Relaxed surfaces of Th2HgPb5 (Pbam)

Miller indices refer to the conventional cell with roughly a = 6.8 Å, b = 13.7 Å, c = 4.9 Å. A slab's termination, or an adsorbate's site, needn't be the most stable one. Unless it was free, the lattice is the bulk crystal's, which may come from another functional.

A (201) slab with Hg4Pb20 beyond the crystal's formula (Hg10Pb50Th12), relaxed in r2SCAN:
72
Lattice="11.903 0 0 0 13.6986 0 0 0 27.036" pbc="T T F"
Pb 9.685 3.286 7.823
Pb 3.734 3.564 7.823
Pb 0.672 1.71 7.946
Pb 6.623 5.139 7.946
Hg 4.512 7.475 7.921
Pb 10.034 9.971 7.87
Pb 4.082 10.577 7.87
Hg 10.464 13.073 7.921
Pb 1.007 8.4 8.112
Pb 6.959 12.148 8.112
Pb 4.464 0.422 8.255
Pb 10.415 6.427 8.255
Pb 5.778 3.241 10.409
Pb 11.73 3.609 10.409
Pb 8.815 1.61 10.479
Pb 2.864 5.239 10.479
Pb 8.92 8.44 10.513
Pb 5.982 10.243 10.506
Pb 0.031 10.305 10.506
Pb 2.968 12.108 10.513
Pb 11.881 0.061 10.755
Pb 5.929 6.788 10.755
Hg 0.04 6.966 10.846
Hg 5.992 13.581 10.846
Th 2.74 1.838 10.86
Th 8.692 5.011 10.86
Th 3.07 8.629 10.897
Th 9.022 11.919 10.897
Pb 4.861 1.565 13.397
Pb 10.812 5.285 13.397
Hg 1.958 0 13.518
Pb 7.909 0 13.518
Th 10.822 1.857 13.497
Pb 1.875 3.434 13.514
Pb 7.827 3.415 13.514
Th 4.87 4.992 13.497
Pb 1.958 6.849 13.518
Hg 7.909 6.849 13.518
Th 10.948 8.707 13.539
Pb 2.04 10.265 13.522
Pb 7.992 10.283 13.522
Th 4.997 11.841 13.539
Pb 5.006 8.414 13.639
Pb 10.958 12.134 13.639
Th 6.797 1.78 16.139
Th 0.845 5.069 16.139
Hg 9.827 0.117 16.19
Hg 3.876 6.732 16.19
Th 7.127 8.687 16.176
Th 1.175 11.861 16.176
Pb 9.889 6.91 16.281
Pb 3.938 13.638 16.281
Pb 0.948 1.59 16.523
Pb 3.885 3.394 16.53
Pb 9.836 3.455 16.53
Pb 6.899 5.259 16.523
Pb 1.052 8.459 16.557
Pb 4.089 10.09 16.627
Pb 10.04 10.458 16.627
Pb 7.003 12.089 16.557
Pb 5.403 7.272 18.781
Pb 11.355 13.276 18.781
Pb 8.86 1.551 18.924
Pb 2.908 5.299 18.924
Hg 5.355 0.625 19.115
Hg 11.306 6.224 19.115
Pb 9.195 8.559 19.09
Pb 3.244 11.989 19.09
Pb 11.736 3.122 19.166
Pb 5.785 3.728 19.166
Pb 0.182 10.135 19.213
Pb 6.133 10.413 19.213

A (201) slab with Hg8Pb12 beyond the crystal's formula (Hg14Pb42Th12), relaxed in r2SCAN:
68
Lattice="11.903 0 0 0 13.6986 0 0 0 26.8274" pbc="T T F"
Hg 7.23 7.822 7.289
Hg 1.278 12.726 7.289
Pb 9.936 9.835 7.757
Pb 3.984 10.713 7.757
Hg 4.335 7.513 7.944
Pb 0.936 8.389 7.933
Pb 6.888 12.159 7.933
Hg 10.286 13.035 7.944
Pb 4.307 0.278 8.163
Pb 10.258 6.571 8.163
Pb 8.884 1.668 10.442
Pb 5.869 3.348 10.417
Pb 11.82 3.501 10.417
Pb 2.933 5.181 10.442
Pb 6.026 10.239 10.371
Pb 0.075 10.309 10.371
Pb 8.977 8.475 10.493
Pb 3.025 12.072 10.493
Pb 0.062 0.075 10.635
Pb 6.014 6.774 10.635
Hg 0.118 6.885 10.671
Hg 6.07 13.663 10.671
Th 2.871 1.818 10.772
Th 8.823 5.032 10.772
Th 3.097 8.599 10.804
Th 9.049 11.949 10.804
Pb 4.858 1.612 13.32
Pb 7.827 3.374 13.335
Pb 1.876 3.475 13.335
Pb 10.81 5.237 13.32
Hg 1.958 0 13.414
Pb 7.909 0 13.414
Pb 1.958 6.849 13.414
Hg 7.909 6.849 13.414
Th 10.92 8.666 13.37
Th 4.968 11.882 13.37
Th 10.85 1.816 13.457
Th 4.899 5.033 13.457
Pb 5.009 8.462 13.507
Pb 2.04 10.223 13.492
Pb 7.991 10.324 13.492
Pb 10.961 12.086 13.507
Th 6.77 1.75 16.024
Th 0.818 5.099 16.024
Th 6.996 8.667 16.055
Th 1.044 11.881 16.055
Hg 9.749 0.035 16.157
Hg 3.797 6.814 16.157
Pb 9.805 6.924 16.192
Pb 3.853 13.624 16.192
Pb 0.89 1.626 16.335
Pb 6.842 5.223 16.335
Pb 0.983 8.517 16.386
Pb 3.998 10.197 16.41
Pb 9.95 10.35 16.41
Pb 6.934 12.031 16.386
Pb 3.841 3.39 16.456
Pb 9.792 3.46 16.456
Pb 5.56 7.127 18.664
Pb 11.512 13.421 18.664
Hg 5.532 0.663 18.884
Pb 8.931 1.539 18.894
Pb 2.979 5.31 18.894
Hg 11.484 6.186 18.884
Pb 11.834 2.986 19.07
Pb 5.883 3.863 19.07
Hg 2.637 0.972 19.538
Hg 8.589 5.877 19.538

A (201) slab with Hg2Pb14 beyond the crystal's formula (Hg8Pb44Th12), relaxed in r2SCAN:
64
Lattice="11.903 0 0 0 13.6986 0 0 0 24.2459" pbc="T T F"
Pb 1.304 8.752 7.74
Pb 7.255 11.796 7.74
Pb 1.008 1.759 7.802
Pb 9.864 3.333 7.811
Pb 3.913 3.516 7.811
Pb 6.959 5.09 7.802
Hg 4.234 6.958 7.846
Pb 10.058 10.107 7.794
Pb 4.106 10.441 7.794
Hg 10.186 13.59 7.846
Pb 3.952 0.158 7.903
Pb 7.183 1.156 7.872
Pb 1.232 5.694 7.872
Pb 9.904 6.691 7.903
Th 7.012 8.573 8.249
Th 1.06 11.975 8.249
Pb 5.881 3.392 10.479
Pb 11.832 3.457 10.479
Hg 5.924 0.048 10.621
Pb 8.832 1.727 10.58
Pb 2.88 5.122 10.58
Hg 11.875 6.801 10.621
Pb 9.01 8.53 10.728
Pb 0.048 10.154 10.677
Pb 5.999 10.394 10.677
Pb 3.059 12.018 10.728
Pb 11.884 0.063 10.785
Pb 5.933 6.787 10.785
Th 3.053 8.565 10.807
Th 9.004 11.983 10.807
Th 2.883 1.717 10.894
Th 8.834 5.132 10.894
Th 10.792 1.716 13.439
Th 4.841 5.133 13.439
Th 10.962 8.567 13.352
Th 5.011 11.981 13.352
Pb 4.835 1.68 13.518
Pb 10.786 5.169 13.518
Pb 1.961 6.912 13.461
Pb 7.913 13.636 13.461
Pb 1.894 3.304 13.569
Pb 7.846 3.545 13.569
Hg 7.921 6.898 13.625
Hg 1.97 13.65 13.625
Pb 5.014 8.576 13.666
Pb 10.965 11.971 13.666
Pb 7.964 10.242 13.767
Pb 2.013 10.306 13.767
Th 6.833 1.724 15.997
Th 0.882 5.125 15.997
Pb 9.893 7.007 16.343
Pb 3.941 13.541 16.343
Hg 9.611 0.109 16.4
Hg 3.66 6.741 16.4
Pb 6.662 8.005 16.374
Pb 0.934 8.608 16.444
Pb 3.981 10.182 16.435
Pb 9.932 10.366 16.435
Pb 6.886 11.94 16.444
Pb 0.71 12.543 16.374
Pb 0.638 1.903 16.506
Pb 3.788 3.258 16.452
Pb 9.739 3.592 16.452
Pb 6.59 4.946 16.506

A (201) slab with Pb24Th8 beyond the crystal's formula (Hg4Pb44Th16), relaxed in r2SCAN:
64
Lattice="11.903 0 0 0 13.6986 0 0 0 24.2459" pbc="T T F"
Pb 1.018 1.716 7.739
Pb 3.905 3.391 7.738
Pb 9.857 3.458 7.738
Pb 6.97 5.133 7.739
Pb 3.934 0.039 7.797
Pb 9.885 6.81 7.797
Pb 3.961 6.901 7.752
Pb 1.065 8.564 7.793
Pb 3.938 10.235 7.789
Pb 9.89 10.313 7.789
Pb 7.016 11.984 7.793
Pb 9.912 13.647 7.752
Th 6.917 1.678 8.137
Th 0.965 5.171 8.137
Th 6.958 8.57 8.199
Th 1.007 11.978 8.199
Pb 8.928 1.647 10.629
Pb 5.902 3.412 10.63
Pb 11.854 3.437 10.63
Pb 2.976 5.202 10.629
Hg 11.887 6.917 10.625
Hg 5.936 13.631 10.625
Pb -0.001 0.063 10.684
Pb 5.951 6.786 10.684
Pb 8.995 8.465 10.707
Pb 11.889 10.186 10.675
Pb 5.937 10.361 10.675
Pb 3.043 12.083 10.707
Th 2.959 1.766 10.827
Th 8.91 5.084 10.827
Th 2.998 8.611 10.9
Th 8.95 11.937 10.9
Th 10.847 1.761 13.346
Th 4.896 5.088 13.346
Th 10.886 8.615 13.419
Th 4.935 11.933 13.419
Pb 4.85 1.615 13.539
Pb 10.802 5.234 13.539
Hg 1.958 0.068 13.621
Pb 1.956 3.337 13.571
Pb 7.908 3.512 13.571
Hg 7.909 6.781 13.621
Pb 1.943 6.912 13.562
Pb 4.917 8.496 13.617
Pb 1.991 10.287 13.616
Pb 7.943 10.261 13.616
Pb 10.869 12.052 13.617
Pb 7.894 13.636 13.562
Th 6.887 1.72 16.047
Th 0.935 5.129 16.047
Th 6.929 8.528 16.109
Th 0.977 12.02 16.109
Pb 9.911 6.889 16.449
Pb 3.96 13.659 16.449
Pb 9.885 0.052 16.494
Pb 0.878 1.715 16.453
Pb 9.907 3.386 16.457
Pb 3.955 3.463 16.457
Pb 6.829 5.135 16.453
Pb 3.933 6.798 16.494
Pb 0.924 8.565 16.507
Pb 9.94 10.24 16.508
Pb 3.989 10.308 16.508
Pb 6.876 11.983 16.507

A (201) slab with Hg6Pb10 beyond the crystal's formula (Hg12Pb40Th12), relaxed in r2SCAN:
64
Lattice="11.903 0 0 0 13.6986 0 0 0 24.2459" pbc="T T F"
Hg 7.229 1.6 7.263
Hg 1.277 5.249 7.263
Pb 9.869 3.398 7.746
Pb 3.917 3.451 7.746
Pb 0.936 1.681 7.807
Pb 6.887 5.169 7.807
Pb 9.995 10.141 7.839
Pb 4.044 10.407 7.839
Pb 4.035 0.084 7.953
Pb 9.986 6.766 7.953
Hg 4.144 6.996 7.998
Pb 1.102 8.476 7.971
Pb 7.054 12.072 7.971
Hg 10.095 13.552 7.998
Th 6.969 8.618 8.309
Th 1.018 11.929 8.309
Pb 5.895 3.379 10.425
Pb 11.846 3.47 10.425
Hg 5.987 0.073 10.522
Pb 8.817 1.674 10.461
Pb 2.866 5.176 10.461
Hg 0.035 6.777 10.522
Pb 0.011 0.049 10.847
Th 2.9 1.778 10.798
Th 8.852 5.072 10.798
Pb 5.963 6.801 10.847
Pb 9.001 8.468 10.806
Pb 0.041 10.145 10.76
Pb 5.992 10.403 10.76
Pb 3.049 12.08 10.806
Th 3.071 8.619 10.864
Th 9.023 11.929 10.864
Pb 4.844 1.619 13.44
Th 10.774 1.77 13.382
Th 4.822 5.079 13.382
Pb 10.796 5.231 13.44
Pb 1.931 6.898 13.399
Th 10.945 8.627 13.448
Th 4.993 11.921 13.448
Pb 7.882 13.65 13.399
Pb 1.901 3.296 13.486
Pb 7.853 3.554 13.486
Hg 7.859 6.922 13.724
Hg 1.907 13.626 13.724
Pb 5.028 8.523 13.785
Pb 7.95 10.228 13.821
Pb 1.999 10.32 13.821
Pb 10.979 12.025 13.785
Th 6.876 1.769 15.937
Th 0.924 5.08 15.937
Hg 9.702 0.147 16.247
Hg 3.75 6.702 16.247
Pb 0.84 1.626 16.275
Pb 6.791 5.223 16.275
Pb 9.81 6.933 16.293
Pb 3.859 13.615 16.293
Pb 3.85 3.292 16.407
Pb 9.802 3.557 16.407
Pb 1.006 8.53 16.439
Pb 6.958 12.018 16.439
Pb 3.976 10.248 16.5
Pb 9.928 10.3 16.5
Hg 6.617 8.449 16.983
Hg 0.665 12.099 16.983

A (201) slab with Pb12Th4 beyond the crystal's formula (Hg6Pb42Th16), relaxed in r2SCAN:
64
Lattice="11.903 0 0 0 13.6986 0 0 0 24.2459" pbc="T T F"
Pb 1.02 1.701 7.74
Pb 3.885 3.47 7.737
Pb 9.829 3.475 7.742
Pb 6.893 5.206 7.739
Pb 3.948 0.057 7.803
Pb 9.881 6.812 7.815
Pb 1.102 8.521 7.794
Pb 3.967 10.217 7.787
Pb 9.905 10.305 7.806
Pb 7.025 12.022 7.803
Pb 9.919 13.663 7.769
Hg 3.965 6.88 7.893
Th 6.882 1.747 8.15
Th 0.924 5.143 8.135
Th 6.993 8.601 8.221
Th 1.033 11.934 8.189
Pb 8.917 1.652 10.627
Pb 11.855 3.421 10.635
Pb 5.874 3.46 10.646
Hg 11.881 6.916 10.612
Hg 5.927 13.647 10.619
Pb 11.899 0.039 10.67
Pb 2.941 5.181 10.662
Pb 5.965 6.813 10.718
Pb 8.991 8.469 10.733
Pb 11.894 10.169 10.673
Pb 5.937 10.397 10.676
Pb 3.04 12.052 10.716
Th 2.96 1.741 10.82
Th 8.9 5.079 10.818
Th 3.005 8.605 10.873
Th 8.948 11.946 10.91
Th 10.848 1.753 13.336
Th 4.888 5.093 13.373
Th 10.897 8.62 13.428
Th 4.934 11.957 13.426
Pb 4.854 1.647 13.53
Pb 10.806 5.229 13.513
Pb 1.928 6.885 13.528
Hg 1.966 0.052 13.627
Pb 1.956 3.302 13.57
Pb 7.903 3.53 13.573
Hg 7.916 6.783 13.634
Pb 4.953 8.517 13.584
Pb 2.02 10.238 13.6
Pb 7.942 10.277 13.611
Pb 10.879 12.047 13.619
Pb 7.897 13.66 13.576
Th 0.901 5.097 16.025
Th 6.86 1.764 16.057
Th 6.97 8.556 16.111
Th 1.012 11.951 16.096
Pb 0.868 1.677 16.443
Pb 9.892 3.393 16.44
Hg 3.929 6.818 16.353
Pb 9.916 6.886 16.431
Pb 3.946 13.642 16.443
Pb 9.878 0.036 16.477
Pb 3.927 3.482 16.459
Pb 6.791 5.178 16.452
Pb 1.001 8.492 16.507
Pb 4.008 10.228 16.508
Pb 9.968 10.224 16.504
Pb 6.874 11.997 16.506

A (201) slab with Hg2Pb20 beyond the crystal's formula (Hg8Pb50Th12), relaxed in r2SCAN:
70
Lattice="11.903 0 0 0 13.6986 0 0 0 27.036" pbc="T T F"
Pb 3.714 3.544 7.845
Pb 0.845 1.925 7.946
Pb 9.857 3.512 7.944
Pb 6.683 5.199 7.934
Hg 4.444 7.434 7.93
Pb 4.144 10.593 7.892
Pb 9.949 6.818 8.012
Pb 10.004 10.05 7.999
Pb 4.404 0.359 8.206
Pb 6.992 12.154 8.159
Pb 0.928 8.209 8.27
Pb 5.81 3.277 10.415
Pb 11.863 0.06 10.502
Pb 8.852 1.626 10.478
Pb 11.792 3.557 10.535
Pb 2.882 5.237 10.49
Pb 0.055 10.331 10.537
Pb 5.985 10.273 10.54
Pb 2.963 12.114 10.51
Pb 8.94 8.488 10.609
Pb 5.964 6.792 10.724
Hg 11.836 6.851 10.801
Hg 5.977 13.643 10.828
Th 2.802 1.816 10.917
Th 8.754 5.038 10.881
Th 3.096 8.631 10.876
Th 9.018 11.948 10.916
Pb 10.812 5.292 13.431
Hg 1.958 0 13.518
Pb 7.909 0 13.518
Pb 4.853 1.553 13.463
Th 10.852 1.823 13.484
Pb 7.833 3.373 13.469
Th 4.889 4.997 13.471
Pb 1.958 6.849 13.518
Hg 7.909 6.849 13.518
Pb 2.019 10.272 13.48
Pb 1.897 3.426 13.556
Pb 5.007 8.407 13.605
Th 10.93 8.702 13.565
Pb 7.985 10.326 13.567
Th 4.966 11.876 13.552
Pb 10.965 12.145 13.573
Th 6.8 1.751 16.12
Th 1.113 11.883 16.119
Hg 9.842 0.056 16.208
Th 0.82 5.067 16.16
Hg 3.983 6.848 16.235
Th 7.064 8.661 16.155
Pb 9.854 6.906 16.312
Pb 6.878 5.211 16.427
Pb 0.953 1.584 16.526
Pb 3.86 3.367 16.499
Pb 9.834 3.425 16.496
Pb 1.034 8.462 16.546
Pb 4.026 10.142 16.501
Pb 3.956 13.639 16.534
Pb 10.008 10.422 16.621
Pb 6.967 12.073 16.558
Pb 2.988 5.489 18.766
Pb 11.415 13.339 18.83
Pb 8.826 1.545 18.877
Pb 5.815 3.649 19.037
Pb 5.87 6.881 19.024
Pb 11.675 3.106 19.144
Hg 11.375 6.264 19.106
Pb 9.135 8.499 19.102
Pb 5.962 10.186 19.092
Pb 3.071 11.774 19.09
Pb 0.201 10.154 19.191

A (201) slab with Hg4Pb18 beyond the crystal's formula (Hg10Pb48Th12), relaxed in r2SCAN:
70
Lattice="11.903 0 0 0 13.6986 0 0 0 27.036" pbc="T T F"
Pb 3.724 3.609 7.821
Pb 4.071 10.644 7.832
Pb 1.208 1.413 7.926
Pb 9.977 9.925 7.887
Hg 10.631 13.038 7.925
Pb 6.528 5.327 7.961
Hg 4.602 7.651 7.985
Pb 4.345 0.397 8.095
Pb 6.964 12.08 8.118
Pb 0.958 8.391 8.175
Pb 10.221 6.595 8.257
Pb 5.808 3.263 10.361
Pb 11.761 3.521 10.408
Pb 8.845 1.638 10.522
Pb 2.889 5.209 10.475
Pb 5.979 10.241 10.52
Pb 0.035 10.34 10.538
Pb 2.992 12.084 10.517
Pb 8.972 8.469 10.591
Pb 11.902 0.081 10.768
Th 8.709 5.011 10.806
Pb 5.967 6.804 10.785
Hg 0.062 6.907 10.8
Hg 5.955 13.63 10.76
Th 2.812 1.81 10.92
Th 3.095 8.598 10.925
Th 9.005 11.938 10.902
Pb 10.853 5.231 13.303
Pb 4.884 1.588 13.42
Pb 7.852 3.378 13.443
Hg 1.958 0 13.518
Pb 7.909 0 13.518
Th 10.842 1.824 13.536
Pb 1.88 3.429 13.533
Th 4.881 5.03 13.473
Pb 1.958 6.849 13.518
Hg 7.909 6.849 13.518
Pb 2.035 10.27 13.503
Th 4.977 11.875 13.5
Th 10.937 8.669 13.563
Pb 7.967 10.321 13.593
Pb 10.935 12.11 13.616
Pb 4.965 8.467 13.733
Th 6.814 1.761 16.134
Th 0.821 5.101 16.111
Th 1.104 11.889 16.116
Hg 3.853 6.791 16.236
Th 7.109 8.688 16.23
Hg 9.864 0.068 16.276
Pb 9.852 6.895 16.251
Pb 3.917 13.618 16.268
Pb 6.847 5.229 16.445
Pb 0.923 1.615 16.519
Pb 3.881 3.359 16.497
Pb 9.839 3.457 16.516
Pb 6.974 12.061 16.514
Pb 1.027 8.489 16.561
Pb 4.057 10.177 16.627
Pb 10.011 10.436 16.675
Pb 5.598 7.103 18.779
Pb 8.854 1.619 18.918
Pb 2.958 5.308 18.861
Pb 11.474 13.302 18.941
Hg 5.188 0.661 19.111
Pb 5.841 3.774 19.149
Hg 11.216 6.048 19.051
Pb 9.291 8.372 19.075
Pb 2.708 12.285 19.11
Pb 11.747 3.055 19.204
Pb 0.192 10.09 19.215

A (201) slab with Hg2Pb16 beyond the crystal's formula (Hg8Pb46Th12), relaxed in r2SCAN:
66
Lattice="11.903 0 0 0 13.6986 0 0 0 27.036" pbc="T T F"
Pb 10.03 9.899 7.809
Pb 0.526 1.556 7.941
Pb 9.727 3.247 7.86
Pb 4.121 10.564 8.018
Hg 10.561 12.875 8.01
Pb 1.024 8.476 8.083
Pb 6.96 12.219 8.189
Pb 4.195 0.102 8.26
Pb 10.52 6.377 8.289
Pb 8.811 1.614 10.445
Pb 11.753 3.558 10.376
Pb 5.8 3.355 10.493
Pb 2.908 5.22 10.533
Pb 8.898 8.443 10.472
Pb 0.013 10.273 10.5
Pb 5.871 6.775 10.632
Pb 6.031 10.233 10.564
Pb 2.955 12.054 10.625
Pb 0.01 0.024 10.788
Th 2.752 1.846 10.774
Hg 0.095 6.925 10.843
Hg 5.975 13.621 10.807
Th 8.749 5.067 10.862
Th 3.053 8.625 10.954
Th 9.045 11.911 10.966
Pb 4.887 1.617 13.284
Th 10.853 1.847 13.447
Pb 7.82 3.411 13.439
Pb 1.925 3.466 13.428
Th 10.925 8.674 13.449
Hg 1.958 0 13.518
Pb 7.909 0 13.518
Pb 10.757 5.296 13.462
Pb 1.958 6.849 13.518
Hg 7.909 6.849 13.518
Th 4.893 5.025 13.587
Pb 5.061 8.403 13.574
Pb 1.99 10.232 13.608
Pb 7.999 10.287 13.597
Th 4.966 11.852 13.589
Pb 10.932 12.082 13.751
Th 6.773 1.788 16.07
Th 0.863 5.074 16.082
Hg 9.843 0.077 16.229
Hg 3.82 6.773 16.193
Th 7.069 8.631 16.174
Pb 3.905 13.675 16.248
Th 1.164 11.853 16.262
Pb 0.961 1.645 16.411
Pb 9.947 6.924 16.404
Pb 3.902 3.425 16.536
Pb 9.787 3.465 16.471
Pb 1.007 8.479 16.503
Pb 10.018 10.343 16.543
Pb 6.92 5.256 16.564
Pb 7.008 12.085 16.591
Pb 4.066 10.141 16.66
Pb 5.299 7.322 18.747
Pb 8.858 1.48 18.847
Pb 11.624 13.597 18.776
Hg 5.258 0.824 19.026
Pb 11.698 3.135 19.018
Pb 2.892 5.223 18.953
Pb 3.389 12.143 19.095
Pb 5.789 3.799 19.227
Pb 6.091 10.452 19.176

A (201) slab with Hg2Pb18 beyond the crystal's formula (Hg8Pb48Th12), relaxed in r2SCAN:
68
Lattice="11.903 0 0 0 13.6986 0 0 0 27.036" pbc="T T F"
Pb 3.518 3.09 7.835
Pb 10.037 9.912 7.814
Pb 0.608 1.673 7.883
Pb 9.783 3.325 7.888
Pb 4.127 0.002 8.032
Pb 4.121 10.514 7.998
Hg 10.632 12.891 7.951
Pb 1.032 8.532 8.068
Pb 10.539 6.423 8.308
Pb 7.001 12.426 8.253
Pb 8.77 1.62 10.428
Pb 5.812 3.357 10.436
Pb 11.748 3.528 10.465
Pb 2.894 5.212 10.499
Pb 8.897 8.447 10.509
Pb 0.007 10.263 10.516
Pb 6.031 10.273 10.539
Pb 5.883 6.777 10.592
Pb 2.95 12.078 10.593
Pb 11.901 0.063 10.739
Hg 5.864 13.694 10.797
Th 2.774 1.833 10.899
Th 8.756 5.073 10.868
Hg 0.085 6.934 10.875
Th 3.068 8.616 10.896
Th 9.035 11.9 10.926
Pb 4.893 1.592 13.374
Hg 1.958 0 13.518
Pb 7.909 0 13.518
Th 10.806 1.852 13.476
Pb 7.808 3.42 13.451
Pb 1.88 3.459 13.526
Th 4.871 5.01 13.515
Pb 10.757 5.301 13.488
Pb 1.958 6.849 13.518
Hg 7.909 6.849 13.518
Pb 5.061 8.397 13.548
Th 10.947 8.689 13.521
Pb 2.036 10.24 13.51
Pb 8.011 10.279 13.585
Th 5.013 11.847 13.56
Pb 10.925 12.107 13.662
Th 6.783 1.798 16.11
Th 0.847 5.083 16.14
Th 1.142 11.866 16.136
Hg 9.955 0.004 16.239
Hg 3.83 6.765 16.161
Th 7.062 8.626 16.168
Pb 3.918 13.636 16.297
Pb 0.965 1.62 16.443
Pb 9.936 6.921 16.443
Pb 3.908 3.436 16.52
Pb 9.788 3.425 16.497
Pb 6.922 5.251 16.527
Pb 1.021 8.487 16.537
Pb 4.071 10.171 16.571
Pb 10.006 10.341 16.6
Pb 7.048 12.078 16.608
Pb 5.279 7.275 18.728
Pb 8.817 1.273 18.783
Pb 11.697 3.185 19.038
Pb 2.884 5.167 18.968
Pb 11.691 13.697 19.003
Hg 5.186 0.808 19.085
Pb 6.035 10.373 19.148
Pb 5.782 3.786 19.222
Pb 0.397 10.609 19.201
Pb 3.308 12.026 19.153

A (201) slab with Hg5Pb25 beyond the crystal's formula (Hg10Pb50Th10), relaxed in r2SCAN:
70
Lattice="11.903 0 0 0 13.6986 0 0 0 27.036" pbc="T T F"
Pb 9.522 3.223 7.933
Pb 3.786 3.463 7.881
Pb 0.523 1.762 8.025
Pb 6.658 5.214 8.002
Pb 9.88 9.955 7.99
Pb 4.223 10.404 8.004
Hg 10.497 12.989 8.013
Hg 4.152 7.16 8.12
Pb 0.838 8.224 8.122
Pb 4.369 0.251 8.205
Pb 7.013 12.126 8.208
Pb 10.115 6.32 8.539
Pb 5.887 3.276 10.395
Pb 8.809 1.556 10.493
Pb 11.538 3.672 10.497
Pb 2.871 5.186 10.511
Pb 0.048 10.287 10.491
Pb 2.982 12.065 10.518
Pb 6.052 10.115 10.627
Pb 8.95 8.35 10.722
Pb 11.861 0.004 10.806
Th 2.691 1.809 10.814
Pb 6.132 6.67 10.828
Hg 5.99 13.568 10.81
Hg 0.115 6.94 10.875
Th 3.021 8.636 10.913
Th 9.022 11.813 11.054
Pb 7.883 3.55 13.107
Pb 4.846 1.563 13.315
Pb 10.715 5.338 13.313
Hg 1.958 0 13.518
Pb 7.909 0 13.518
Th 10.776 1.893 13.499
Pb 1.841 3.429 13.478
Th 4.842 4.974 13.486
Pb 1.958 6.849 13.518
Hg 7.909 6.849 13.518
Th 5.043 11.805 13.537
Th 10.977 8.725 13.55
Pb 2.075 10.27 13.558
Pb 5.103 8.361 13.723
Pb 10.973 12.136 13.721
Pb 7.936 10.149 13.929
Th 6.796 1.886 15.982
Th 0.895 5.062 16.123
Hg 9.828 0.131 16.226
Hg 3.8 6.758 16.161
Pb 9.686 7.028 16.208
Th 1.224 11.889 16.222
Pb 3.958 13.695 16.23
Pb 6.869 5.348 16.314
Pb 9.766 3.583 16.409
Pb 0.934 1.634 16.518
Pb 3.867 3.411 16.545
Pb 1.045 8.512 16.525
Pb 4.28 10.027 16.539
Pb 7.01 12.142 16.543
Pb 9.932 10.423 16.641
Pb 5.703 7.379 18.496
Pb 8.805 1.573 18.828
Pb 11.449 13.448 18.831
Pb 3.078 5.475 18.914
Hg 11.667 6.538 18.916
Hg 5.322 0.709 19.023
Pb 11.596 3.295 19.032
Pb 5.939 3.744 19.045
Pb 9.16 8.484 19.034
Pb 3.393 11.936 19.011
Pb 6.297 10.476 19.103
Pb 0.13 10.235 19.155

A (201) slab with Pb20 beyond the crystal's formula (Hg6Pb50Th12), relaxed in r2SCAN:
68
Lattice="11.903 0 0 0 13.6986 0 0 0 27.036" pbc="T T F"
Pb 0.86 1.899 7.935
Pb 3.828 3.346 7.915
Pb 9.779 3.503 7.915
Pb 6.811 4.95 7.935
Pb 10.072 10.034 8.032
Pb 4.121 10.514 8.032
Pb 4.095 0.046 8.056
Pb 10.047 6.803 8.056
Pb 0.993 8.223 8.283
Pb 6.945 12.325 8.283
Pb 11.864 0.046 10.465
Pb 8.846 1.61 10.463
Pb 5.82 3.306 10.512
Pb 11.771 3.544 10.512
Pb 2.895 5.239 10.463
Pb 5.913 6.803 10.465
Pb 8.897 8.47 10.605
Pb 0.061 10.266 10.586
Pb 6.012 10.282 10.586
Pb 2.945 12.078 10.605
Hg 5.882 0.025 10.808
Hg 11.833 6.825 10.808
Th 2.812 1.801 10.919
Th 8.764 5.048 10.919
Th 3.097 8.634 10.907
Th 9.049 11.914 10.907
Th 10.846 1.823 13.447
Th 4.894 5.026 13.447
Hg 1.958 0 13.518
Pb 7.909 0 13.518
Pb 4.831 1.544 13.484
Pb 7.826 3.38 13.487
Pb 1.875 3.469 13.487
Pb 10.782 5.305 13.484
Pb 1.958 6.849 13.518
Hg 7.909 6.849 13.518
Pb 2.041 10.23 13.549
Pb 7.992 10.318 13.549
Pb 5.036 8.394 13.552
Th 10.924 8.673 13.589
Th 4.973 11.875 13.589
Pb 10.988 12.154 13.552
Th 6.77 1.784 16.129
Th 0.818 5.065 16.129
Th 7.055 8.651 16.117
Th 1.103 11.897 16.117
Hg 3.985 6.874 16.228
Hg 9.937 13.674 16.228
Pb 0.97 1.62 16.431
Pb 3.855 3.433 16.45
Pb 9.806 3.416 16.45
Pb 6.922 5.229 16.431
Pb 4.047 10.155 16.524
Pb 9.999 10.393 16.524
Pb 9.906 6.895 16.571
Pb 1.021 8.459 16.573
Pb 6.973 12.088 16.573
Pb 3.954 13.653 16.571
Pb 8.874 1.374 18.753
Pb 2.922 5.475 18.753
Pb 11.698 3.185 19.004
Pb 5.746 3.664 19.004
Pb 5.772 6.896 18.98
Pb 11.723 13.652 18.98
Pb 9.007 8.748 19.101
Pb 6.039 10.196 19.121
Pb 0.088 10.352 19.121
Pb 3.056 11.8 19.101
